Orthorhombic La2SbS from first principles

La2SbS was built from La2SbSe (P4/mmm; itself a constructed crystal) by rearranging the Se and Sb atoms into a pattern of space group Imma, then replacing Se by S.

How was it computed?
Structure relaxed by r2SCAN in the program VASP. Relaxed separately: PBEsol (VASP) and the machine-learned potential MACE-MPA-0.

Computing times, on virtual CPUs of a shared AMD EPYC server
Method | k-points | One run
r2SCAN (VASP) | 5×5×5 | 39 min on 16 CPUs
PBEsol (VASP) | 5×5×5 | 3.9 min on 16 CPUs
MACE-MPA-0 | n/a | under 1 s on 1 CPU
One run is the wall time to compute the 16-atom cell from scratch, at fixed geometry with those k-points, plus any analysis of its bands, orbitals and charges, which differs between methods.

The formation energy's elemental references include the S8 molecule. The density of states is a broadened average over interpolated bands, and can be 20% or more from the value at the Fermi level itself.

Where are the atoms?
The crystal is orthorhombic (Imma). Its primitive cell in extended XYZ format, in Å:
16
Lattice="4.422 4.4129 6.2455 -4.4208 4.4208 -6.2519 -4.4129 -4.422 6.2455" pbc="T T T"
S -2.204 -2.213 6.245
S -2.208 2.208 -0.003
S 2.213 2.204 6.245
S 0.002 -0.002 3.123
Sb -2.204 2.204 6.242
Sb -4.415 -0.003 3.12
Sb 0.007 -0.007 9.368
Sb 0.003 4.415 3.12
La -0.055 0.055 0.078
La -4.357 0.059 -0.003
La -4.361 4.361 -0.084
La -0.059 4.357 -0.003
La 2.151 2.146 3.123
La -2.141 2.141 3.028
La -2.146 -2.151 3.123
La -2.275 2.275 -3.034

What does the calculation predict?
Method | Formation energy (eV/atom) | Volume per atom (Å³) | Bulk modulus (GPa) | Density of states within 0.4 eV of E_F (states/eV per atom)
r2SCAN | −1.930 | 30.46 | n/a | 0.42
PBEsol | −1.677 | 29.12 | n/a | 0.43
MACE-MPA-0 | −1.667 | 30.28 | 61 | n/a

It has no band gap in r2SCAN, and the states at the Fermi level are mainly La d.

What is known of its stability?
At 0 K, MACE-MPA-0 finds no imaginary vibration at the zone centre.